Relaxed structures: amorphous Zr65Sc35 oxide

A learned potential made each cell by melting and quenching, and DFT then relaxed it at 0 K.

A cell of the glass, with its volume free (O64Sc12Zr23), relaxed in r2SCAN+rVV10:
99
Lattice="10.6727 0 0 0 10.6727 0 0 0 10.6727" pbc="T T T"
O 1.119 5.885 0.077
O 6.775 10.106 0.126
O 6.874 2.157 0.208
Sc 5.057 3.649 0.254
O 9.663 10.247 0.293
O 9.655 2.357 0.367
Zr 0.668 3.854 0.413
Zr 3.163 6.348 0.384
Sc 6.589 6.588 0.525
O 2.853 4.138 0.568
Zr 8.152 3.716 0.671
O 8.133 7.798 0.669
Sc 0.825 9.063 0.669
Zr 4.929 9.289 0.698
Sc 9.713 6.57 0.896
O 2.893 8.368 1.172
Sc 8.143 0.554 1.424
O 4.944 5.528 1.532
O 7.891 5.599 1.798
O 1.289 2.776 1.987
O 4.672 2.79 2.105
O 0.141 7.732 2.117
O 4.127 10.433 2.122
O 10.305 4.987 2.248
O 5.867 8.085 2.263
O 1.182 10.217 2.285
O 2.678 6.07 2.529
O 7.868 3.252 2.592
O 8.597 9.518 2.621
Zr 3.033 3.903 2.702
O 6.682 0.744 2.905
O 9.467 1.197 3.11
Sc 2.767 9.263 3.169
Zr 4.646 1.22 3.381
Zr 0.78 6.304 3.522
Zr 4.865 6.343 3.458
Zr 10.377 9.956 3.62
Zr 8.315 5.04 3.744
Zr 7.301 8.534 3.709
Zr 0.454 2.48 3.79
O 2.855 2.225 3.996
O 1.461 4.389 4.034
Zr 7.64 2.036 4.203
O 6.821 6.544 4.165
O 4.243 4.667 4.35
O 3.878 7.852 4.316
O 9.553 6.515 4.488
O 1.143 8.477 4.451
O 9.495 3.406 4.689
O 3.584 10.528 4.678
O 0.688 0.683 4.794
O 7.056 3.92 4.979
O 5.665 1.746 5.122
O 9.133 9.128 5.163
O 6.571 9.519 5.26
O 1.236 6.3 5.623
Sc 2.381 1.306 5.818
O 8.496 1.261 5.884
O 1.064 2.901 5.968
Sc 2.287 4.582 6.041
Sc 2.743 7.608 5.991
Zr 10.256 7.705 6.208
Sc 4.853 10.033 6.237
Zr 5.545 3.519 6.374
Zr 9.872 2.575 6.686
O 3.763 5.986 6.693
Zr 8.032 10.221 6.818
O 3.55 3.075 6.86
O 3.173 0.175 7.246
O 1.242 8.31 7.317
O 4.215 8.421 7.297
O 6.324 5.26 7.38
O 9.731 6.24 7.537
O 10.633 0.997 7.605
O 9.025 8.719 7.667
O 6.203 10.351 7.682
O 6.262 2.409 7.776
O 8.863 3.54 8.016
O 1.632 4.81 8.031
Zr 4.96 6.601 8.25
Zr 8.12 5.354 8.453
Zr 2.746 9.47 8.63
O 8.379 0.313 8.837
Sc 2.909 3.438 8.834
Sc 0.85 6.514 8.778
O 7.127 7.177 9.028
Zr 6.023 1.037 9.268
O 2.63 7.439 9.286
O 4.166 5.115 9.415
Zr 10.437 0.99 9.578
O 1.177 2.578 9.614
O 4.416 2.288 9.682
Zr 8.482 8.91 9.712
O 4.327 10.232 9.699
O 1.327 10.312 9.773
O 10.306 7.875 9.976
O 6.78 4.739 10.188
O 9.447 4.971 10.208
O 4.929 7.471 10.341

A cell of the glass, with its volume free (O64Sc12Zr23), relaxed in r2SCAN+rVV10:
99
Lattice="10.5638 0 0 0 10.5638 0 0 0 10.5638" pbc="T T T"
O 8.542 3.718 0.01
Zr 4.49 5.802 0.125
Zr 6.303 8.637 0.246
Zr 4.11 0.775 0.317
O 10.282 6.093 0.347
O 2.55 6.198 0.384
Sc 9.058 0.33 0.487
O 6.364 4.749 0.84
O 10.208 9.07 0.762
O 7.994 7.346 1.005
O 2.511 9.875 1.047
Sc 1.149 7.483 1.225
O 0.217 1.203 1.341
O 0.896 3.766 1.346
Zr 8.418 5.357 1.251
O 5.068 7.408 1.343
O 5.648 2.166 1.381
O 2.813 1.916 1.465
O 7.592 9.804 1.527
O 5.181 10.076 1.592
O 4 4.56 1.683
O 8.297 1.739 1.839
Sc 9.902 2.732 2.538
Zr 1.707 0.427 2.558
Zr 6.707 0.744 2.598
Zr 2.431 3.799 2.632
Zr 5.65 4.079 2.739
Sc 8.916 8.648 2.683
O 2.507 7.588 2.767
Sc 4.155 8.71 2.815
O 9.398 4.629 2.903
O 10.421 7.252 2.963
O 7.059 5.514 3.051
O 0.098 9.875 3.446
O 1.264 2.295 3.575
O 4.03 2.917 3.737
O 2.773 9.966 4.015
O 8.028 10.412 3.96
O 5.441 0.488 4.218
O 6.705 2.962 4.248
O 4.691 5.462 4.18
O 5.597 8.422 4.215
O 8.137 7.62 4.325
Zr 1.269 8.1 4.297
O 1.945 4.758 4.403
O 9.484 2.171 4.502
Sc 9.418 5.972 4.566
Zr 6.359 6.569 4.624
Zr 9.995 0.289 5.221
Zr 5.024 2.196 5.286
Zr 6.675 9.785 5.443
Zr 0.922 3.223 5.507
O 0.26 6.885 5.562
O 2.799 7.481 5.718
O 7.524 5.332 5.848
Zr 3.375 5.523 5.815
Zr 8.105 3.128 5.864
O 9.835 4.271 5.86
O 0.868 9.397 5.884
O 1.19 1.3 6.02
O 8.731 9.692 6.173
Sc 2.64 10.381 6.185
O 6.611 1.314 6.403
O 4.874 4.006 6.528
O 4.596 9.638 6.532
O 5.324 6.722 6.591
O 3.876 1.512 6.892
O 2.294 3.965 6.854
O 9.205 1.648 7.013
Sc 1.007 7.775 7.287
O 6.776 9.525 7.539
Zr 6.647 5.532 7.837
Zr 4.207 8.059 7.833
O 7.572 3.655 7.854
Sc 5.438 0.42 7.955
O 2.852 6.374 8.012
O 2.468 9.243 7.964
Zr 8.589 10.382 8.079
Zr 3.825 3.234 8.17
O 10.485 6.374 8.213
O 10.212 9.131 8.329
Sc 9.153 2.781 8.814
O 7.937 6.41 8.955
O 0.331 3.669 9.093
O 5.289 4.504 9.109
O 5.015 1.913 9.338
O 5.386 7.183 9.302
Zr 1.3 5.526 9.403
O 2.509 1.024 9.523
O 10.326 0.984 9.472
O 7.726 1.3 9.482
Sc 1.253 9.837 9.598
O 4.904 9.756 9.551
O 2.745 3.87 9.721
Zr 9.454 7.621 9.689
O 8.049 9.232 9.717
O 1.193 7.829 9.756
Sc 6.591 3.015 10.254
Zr 1.238 2.384 10.385

A cell of the glass, with its volume free (O62Sc12Zr22), relaxed in r2SCAN+rVV10:
96
Lattice="10.5231 0 0 0 10.5231 0 0 0 10.5231" pbc="T T T"
O 7.326 0.159 0.029
O 2.553 5.895 0.125
O 9.052 8.439 0.088
O 10.14 0.165 0.204
O 2.694 3.338 0.27
O 2.39 0.59 0.511
O 5.383 5.837 0.62
O 0.173 6.202 0.746
O 5.271 3.302 0.764
O 3.452 8.762 0.779
Zr 0.735 1.69 1.023
Zr 6.169 1.438 1.169
Zr 1.722 7.511 1.216
O 0.268 3.624 1.45
Zr 3.706 4.738 1.398
Zr 8.708 9.9 1.534
Zr 5.278 7.774 1.564
O 7.63 2.805 1.668
O 8.386 5.715 1.759
O 7.132 8.482 1.836
Sc 6.7 4.619 1.978
Zr 3.142 10.349 2.265
O 3.404 6.726 2.355
Sc 10.142 5.125 2.505
O 9.906 1.161 2.576
O 7.241 0.483 2.716
O 4.7 1.336 2.668
O 1.59 9.12 2.66
O 4.796 9.317 2.832
O 2.095 1.581 2.972
O 2.492 4.338 3.13
O 9.373 8.792 3.127
O 5.019 4.259 3.157
O 6.169 6.524 3.156
O 0.735 6.723 3.285
Zr 8.247 2.099 3.556
Sc 7.65 7.845 3.74
Sc 3.77 2.766 3.824
O 7.46 4.049 3.996
O 9.984 3.592 4.121
Zr 2.497 6.112 4.169
Sc 5.509 10.521 4.333
Sc 0.646 1.723 4.418
Zr 0.442 8.795 4.464
Zr 5.868 5.363 4.883
O 4.265 6.592 5.025
O 6.919 9.22 5.035
O 9.381 1.092 5.119
O 6.921 1.561 5.125
O 1.315 10.453 5.122
O 7.738 6.334 5.243
O 4.331 1.479 5.291
O 3.937 9.588 5.297
Zr 8.877 4.446 5.611
O 1.753 7.683 5.641
O 4.481 3.922 5.711
O 1.928 5.118 5.829
O 9.401 8.703 5.865
O 1.641 2.322 6.24
Zr 8.165 10.425 6.258
Sc 2.947 0.401 6.448
O 9.897 5.912 6.416
Sc 4.184 8.024 6.458
O 6.961 4.158 6.609
Zr 5.747 2.349 6.689
Sc 8.31 7.301 7.047
Zr 2.896 3.852 7.055
O 9.29 3.236 7.23
O 5.844 7.071 7.183
O 6.424 0.481 7.3
Zr 1.167 6.566 7.288
O 3.831 2.032 7.722
Sc 0.257 1.812 7.783
O 9.407 0.426 7.873
O 3.201 7.017 7.975
O 4.186 9.652 7.961
O 7.879 8.982 8.099
O 1.538 0.041 8.17
O 1.45 4.755 8.236
O 10.093 7.399 8.361
Zr 7.894 3.955 8.576
O 4.284 4.481 8.555
O 6.383 2.671 8.786
Zr 5.089 6.353 8.911
O 7.3 5.876 8.952
Zr 6.205 9.888 9.013
Zr 10.036 9.374 9.096
Zr 2.9 9.798 9.53
O 0.566 2.458 9.603
Sc 4.321 2.66 9.619
O 9.403 4.602 9.723
O 5.543 8.156 9.923
O 1.312 8.562 9.972
O 4.827 0.655 10.147
Zr 0.946 4.497 10.193
Sc 8.81 6.461 10.433

A cell of the glass, with its volume free (O62Sc12Zr22), relaxed in r2SCAN+rVV10:
96
Lattice="10.5052 0 0 0 10.5052 0 0 0 10.5052" pbc="T T T"
Zr 6.168 1.751 0.052
O 5.254 3.691 0.523
Sc 6.937 5.128 0.456
O 0.567 6.059 0.536
Zr 2.519 6.914 0.505
O 2.236 0.566 0.754
O 0.072 3.547 0.856
O 8.6 6.065 1.053
Zr 3.99 9.958 1.146
O 7.673 0.843 1.233
Sc 9.145 2.203 1.17
Zr 0.638 9.848 1.377
O 5.752 8.712 1.584
O 9.474 8.658 1.628
O 5.111 1.133 1.703
Sc 1.774 2.527 1.817
O 2.357 8.586 1.869
O 3.186 5.677 2.025
Zr 7.466 9.49 1.992
Zr 10.005 5.087 2.306
O 0.149 1.19 2.407
O 6.226 5.58 2.365
Sc 4.729 4.21 2.533
O 8.745 3.458 2.773
O 3.463 2.654 2.886
O 1.056 4 3.133
O 0.728 6.675 3.357
O 3.732 10.16 3.384
O 7.748 8.121 3.556
O 0.635 9.399 3.579
O 6.652 0.042 3.792
Zr 5.001 1.311 3.755
O 6.131 3.067 3.855
Zr 2.278 5.349 4.013
O 8.796 5.762 3.982
Zr 2.454 8.693 3.953
Zr 6.664 6.482 4.078
Zr 9.729 7.831 4.329
Sc 10.368 0.691 4.389
O 4.248 4.872 4.441
Zr 8.058 3.613 4.745
O 5.506 7.957 4.902
O 9.07 9.738 4.9
O 2.906 7.091 5.057
O 9.442 2.226 5.245
O 1.414 1.508 5.335
Zr 7.093 9.302 5.434
O 6.763 5.138 5.601
O 4.37 2.053 5.693
O 1.498 4.654 5.79
O 2.412 9.503 5.9
Zr 5.127 3.964 6.095
O 7.942 7.384 6.084
O 0.257 7.687 6.056
O 5.023 10.209 6.298
O 6.948 2.661 6.427
Zr 0.397 3.089 6.503
O 9.16 4.375 6.492
Zr 2.899 0.904 6.588
Zr 4.223 8.239 6.56
O 4.676 6.187 6.854
Sc 9.571 6.318 7.121
O 7.611 10.225 7.132
Sc 2.523 5.77 7.302
Sc 6.12 1.113 7.398
O 3.568 4.051 7.391
O 1.896 2.287 7.675
Zr 6.528 6.318 7.748
O 10.491 0.134 7.803
O 2.705 7.698 7.828
Zr 1.05 8.84 7.774
O 5.836 8.249 7.864
O 0.662 5.709 8.144
O 6.077 4.333 8.187
Sc 8.13 3.511 8.299
O 9.595 8.203 8.383
O 2.467 10.367 8.352
O 10.167 3.043 8.546
O 8.388 5.736 8.715
O 4.878 2.01 8.788
Zr 8.779 10.266 8.795
O 7.549 1.441 8.903
Sc 1.3 1.235 9.282
Zr 4.055 3.782 9.311
O 2.841 5.489 9.534
Sc 0.85 4.407 9.708
O 6.034 6.435 9.782
Sc 5.799 8.429 9.903
O 5.357 10.405 10.056
O 2.327 2.985 10.247
O 0.894 8.494 10.157
O 7.871 8.898 10.207
Zr 9.52 7.429 10.338
O 10.098 0.561 10.395
O 3.833 8.279 10.367
O 7.794 3.333 10.466

A cell of the glass, with its volume free (O64Sc12Zr23), relaxed in r2SCAN+rVV10:
99
Lattice="10.7239 0 0 0 10.7239 0 0 0 10.7239" pbc="T T T"
Zr 7.292 4.769 0.104
O 8.158 9.16 0.142
O 2.695 10.675 0.285
O 2.57 2.517 0.382
O 5.571 9.285 0.376
O 4.912 1.112 0.476
O 7.876 1.257 0.535
O 10.223 0.241 0.693
O 4.608 6.655 0.787
O 0.412 8.555 1.016
O 5.529 3.752 1.135
Zr 6.438 0.242 1.485
O 0.029 4.548 1.535
Zr 6.425 7.663 1.459
Zr 9.624 2.151 1.66
O 8.201 3.702 1.776
Zr 0.666 6.686 1.768
O 2.352 4.958 1.953
O 9.272 7.205 2.044
Zr 9.461 9.344 1.958
Zr 3.018 1.134 2.07
O 6.976 5.813 2.229
O 0.922 1.891 2.388
Sc 3.866 6.12 2.573
O 7.244 9.259 2.632
O 4.696 0.044 2.897
O 9.308 0.533 2.932
Zr 6.481 3.755 2.924
O 2.239 7.463 2.957
O 6.575 1.704 3.15
O 5.085 7.763 3.117
O 2.127 10.471 3.193
Zr 1.189 3.897 3.307
Sc 8.815 5.727 3.352
O 3.042 2.719 3.495
O 4.903 4.798 3.739
O 0.15 5.952 3.689
Sc 3.523 9.087 3.654
O 10.584 9.076 3.71
O 10.024 3.13 3.828
Sc 0.333 0.407 4.028
O 7.706 4.278 4.553
Sc 6.561 8.229 4.606
Zr 5.833 0.54 4.716
Zr 0.841 7.66 4.799
O 2.183 4.851 4.925
O 8.114 6.893 4.891
Zr 3.872 3.718 5.145
O 4.792 9.528 5.2
O 2.645 8.199 5.372
O 7.239 9.922 5.43
O 4.466 1.731 5.608
Zr 8.973 2.844 5.585
O 9.625 0.831 5.706
O 1.568 0.596 5.822
O 5.565 7.109 5.961
O 7.042 1.72 6.095
Sc 7.018 5.602 6.203
O 0.21 6.349 6.284
O 5.421 4.314 6.407
O 0.101 8.957 6.393
O 10.573 3.513 6.604
Zr 4.068 8.133 6.823
O 2.82 3.337 6.904
Zr 1.504 4.909 7.038
Sc 7.751 0.096 7.106
Zr 3.059 1.257 7.102
Zr 0.122 0.148 7.212
O 8.028 3.903 7.187
Zr 9.594 7.527 7.316
Sc 6.19 2.962 7.54
O 2.934 6.475 7.631
O 7.686 6.9 7.702
O 3.68 10.069 7.685
O 8.707 9.322 8.067
O 9.132 1.311 8.235
O 1.465 1.373 8.335
O 4.533 1.747 8.597
Sc 9.752 3.36 8.604
O 5.112 7.863 8.69
O 6.441 10.306 8.678
O 0.762 4.475 8.824
O 10.346 7.23 8.997
Zr 7.093 8.318 9.102
O 0.199 10.111 9.172
O 6.149 3.86 9.35
Zr 3.626 6.633 9.717
O 2.934 8.545 9.688
Zr 4.315 10.168 9.704
O 8.866 4.544 9.836
O 3.351 4.594 9.804
Sc 8.937 0.028 9.887
Sc 0.954 8.37 9.88
Sc 1.116 0.928 10.289
Zr 4.504 2.984 10.275
O 7.026 6.752 10.436
O 10.628 2.596 10.482
O 1.655 6.426 10.645
Zr 1.405 4.199 10.72

A cell of the glass, with its volume free (O62Sc12Zr22), relaxed in r2SCAN+rVV10:
96
Lattice="10.6458 0 0 0 10.6458 0 0 0 10.6458" pbc="T T T"
O 3.715 4.712 0.312
O 2.992 7.646 0.331
O 0.77 9.137 0.285
O 0.549 3.666 0.507
O 5.855 2.868 0.585
O 0.516 6.479 0.686
Sc 7.378 7.52 0.658
Sc 1.809 5.041 1.222
O 5.875 0.309 1.31
O 8.543 5.787 1.435
Zr 4.438 6.666 1.504
Zr 10.555 1.988 1.63
O 3.409 2.077 1.59
O 8.907 8.511 1.584
O 9.045 0.461 1.659
Sc 7.285 1.621 1.683
O 6.026 5.177 1.847
O 8.833 3.065 1.942
O 5.843 8.077 2.003
Zr 1.812 8.973 1.995
Zr 4.646 3.521 2.247
O 3.45 10.132 2.291
O 0.986 0.227 2.484
Sc 10.09 6.714 2.51
O 3.464 5.163 2.74
Zr 7.747 4.519 2.929
O 0.895 5.367 2.913
O 3.16 7.631 2.924
Zr 5.388 9.901 2.992
O 6.444 2.781 3.171
O 0.279 8.42 3.247
Zr 2.68 1.182 3.287
O 0.945 2.582 3.424
Zr 9.184 9.637 3.383
O 7.281 0.22 3.551
O 9.185 5.6 3.903
O 3.511 3.052 4.074
Sc 1.9 4.4 4.226
O 4.558 0.737 4.252
O 8.052 8.37 4.363
O 8.872 2.874 4.721
O 5.183 8.669 4.676
O 6.976 4.909 4.796
Zr 3.494 7.369 4.869
Zr 7.323 1.661 4.991
O 9.761 0.164 5.151
Sc 0.082 2.046 5.345
O 2.074 1.204 5.49
O 2.391 8.853 5.468
O 2.242 5.92 5.569
Zr 8.912 4.895 5.74
O 5.86 2.728 5.836
O 0.38 4.052 5.767
Zr 6.659 7.879 5.832
Zr 3.988 2.046 5.914
O 5.035 6.391 5.857
Zr 5.85 4.668 6.595
O 10.023 6.374 6.613
O 7.521 0.705 6.779
O 3.798 3.862 6.865
O 7.479 6.276 6.884
Zr 2.618 10.059 6.98
O 4.262 0.479 7.126
O 7.796 3.764 7.108
O 8.128 8.882 7.086
Zr 1.117 5.411 7.209
Zr 9.621 10.401 7.25
O 9.912 1.914 7.406
O 5.598 8.497 7.565
O 0.978 0.184 7.782
Zr 8.829 7.218 8.232
O 1.408 3.74 8.304
Zr 8.046 2.277 8.418
O 2.616 8.662 8.434
Zr 6.639 10.058 8.488
O 2.589 6.052 8.633
O 10.283 8.705 8.615
O 5.489 4.485 8.658
O 8.654 0.286 9.01
Sc 1.076 1.87 8.953
Zr 3.427 4.105 8.966
O 10.567 6.092 8.95
O 6.297 1.392 9.079
Sc 4.4 8.022 9.205
O 3.132 2.111 9.397
Zr 1.247 7.635 9.63
O 8.022 6.11 9.705
O 4.978 9.843 9.715
O 7.753 8.739 9.759
O 8.298 3.528 9.941
Sc 6.482 4.717 10.335
O 5.555 6.747 10.377
O 0.106 1.096 10.467
Sc 4.746 1.174 10.453
Sc 9.651 4.992 10.509
Sc 9.543 9.908 10.616
